Relaxed crystal structures

Lu2ScSi2 (P4/mbm), relaxed in r2SCAN:
{"group": "P4/mbm", "cell": {"a": 7.123, "c": 4.109}, "sites": [["Lu", "4h", 0.1757, 0.6757, 0.5], ["Sc", "2a", 0, 0, 0], ["Si", "4g", 0.3786, 0.8786, 0]]}

Nd2ScSi2 (P4/mbm), relaxed in r2SCAN:
{"group": "P4/mbm", "cell": {"a": 7.39, "c": 4.428}, "sites": [["Nd", "4h", 0.1773, 0.6773, 0.5], ["Sc", "2a", 0, 0, 0], ["Si", "4g", 0.3822, 0.8822, 0]]}

Th2ScSi2 (P4/mbm), relaxed in r2SCAN:
{"group": "P4/mbm", "cell": {"a": 7.394, "c": 4.371}, "sites": [["Th", "4h", 0.1785, 0.6785, 0.5], ["Sc", "2a", 0, 0, 0], ["Si", "4g", 0.3794, 0.8794, 0]]}

Y2ZrSi2 (P4/mbm), relaxed in r2SCAN:
{"group": "P4/mbm", "cell": {"a": 7.293, "c": 4.203}, "sites": [["Y", "4h", 0.1783, 0.6783, 0.5], ["Zr", "2a", 0, 0, 0], ["Si", "4g", 0.3813, 0.8813, 0]]}

Ca2ScSi2 (P4/mbm), relaxed in r2SCAN:
{"group": "P4/mbm", "cell": {"a": 7.223, "c": 4.582}, "sites": [["Ca", "4h", 0.172, 0.672, 0.5], ["Sc", "2a", 0, 0, 0], ["Si", "4g", 0.3791, 0.8791, 0]]}

Sm2ScSi2 (P4/mbm), relaxed in r2SCAN:
{"group": "P4/mbm", "cell": {"a": 7.329, "c": 4.346}, "sites": [["Sm", "4h", 0.1767, 0.6767, 0.5], ["Sc", "2a", 0, 0, 0], ["Si", "4g", 0.3813, 0.8813, 0]]}

Dy2ScSi2 (P4/mbm), relaxed in r2SCAN:
{"group": "P4/mbm", "cell": {"a": 7.231, "c": 4.223}, "sites": [["Dy", "4h", 0.176, 0.676, 0.5], ["Sc", "2a", 0, 0, 0], ["Si", "4g", 0.3799, 0.8799, 0]]}

La2YSi2 (P4/mbm), relaxed in r2SCAN:
{"group": "P4/mbm", "cell": {"a": 7.717, "c": 4.545}, "sites": [["La", "4h", 0.1766, 0.6766, 0.5], ["Y", "2a", 0, 0, 0], ["Si", "4g", 0.3867, 0.8867, 0]]}

Y2ScSi2 (P4/mbm), relaxed in PBEsol:
{"group": "P4/mbm", "cell": {"a": 7.175, "c": 4.187}, "sites": [["Y", "4h", 0.1761, 0.6761, 0.5], ["Sc", "2a", 0, 0, 0], ["Si", "4g", 0.3791, 0.8791, 0]]}

Y2ScSi2 (Immm), relaxed in r2SCAN:
{"group": "Immm", "cell": {"a": 8.935, "b": 6.004, "c": 4.19}, "sites": [["Y", "4f", 0.2033, 0.5, 0], ["Sc", "2a", 0, 0, 0], ["Si", "4h", 0, 0.2932, 0.5]]}

Y2ScSi2 (Pnma), relaxed in r2SCAN:
{"group": "Pnma", "cell": {"a": 7.538, "b": 4.092, "c": 15.592}, "sites": [["Y", "4c", 0.0114, 0.25, 0.3978], ["Y", "4c", 0.1522, 0.25, 0.7775], ["Sc", "4c", 0.8697, 0.25, 0.9352], ["Si", "4c", 0.1369, 0.25, 0.1964], ["Si", "4c", 0.2482, 0.25, 0.9617]]}
